Relaxed crystal structures

Mn2CrO4 (Fd-3m), relaxed in r2SCAN+U:
{"group": "Fd-3m", "origin": 2, "cell": {"a": 8.552}, "sites": [["Cr", "8a", 0.125, 0.125, 0.125], ["Mn", "16d", 0.5, 0.5, 0.5], ["O", "32e", 0.2471, 0.2471, 0.2471]]}

Cr2VO4 (I41md), relaxed in r2SCAN+U:
{"group": "I4_1md", "cell": {"a": 6.12, "c": 8.05}, "sites": [["Cr", "8b", 0, 0.2476, 0], ["V", "4a", 0, 0, 0.3864], ["O", "8b", 0, 0.2081, 0.7495], ["O", "8b", 0, 0.2794, 0.2448]]}

Cr2TiO4 (Fd-3m), relaxed in r2SCAN+U:
{"group": "Fd-3m", "origin": 2, "cell": {"a": 8.517}, "sites": [["Ti", "8a", 0.125, 0.125, 0.125], ["Cr", "16d", 0.5, 0.5, 0.5], ["O", "32e", 0.2632, 0.2632, 0.2632]]}
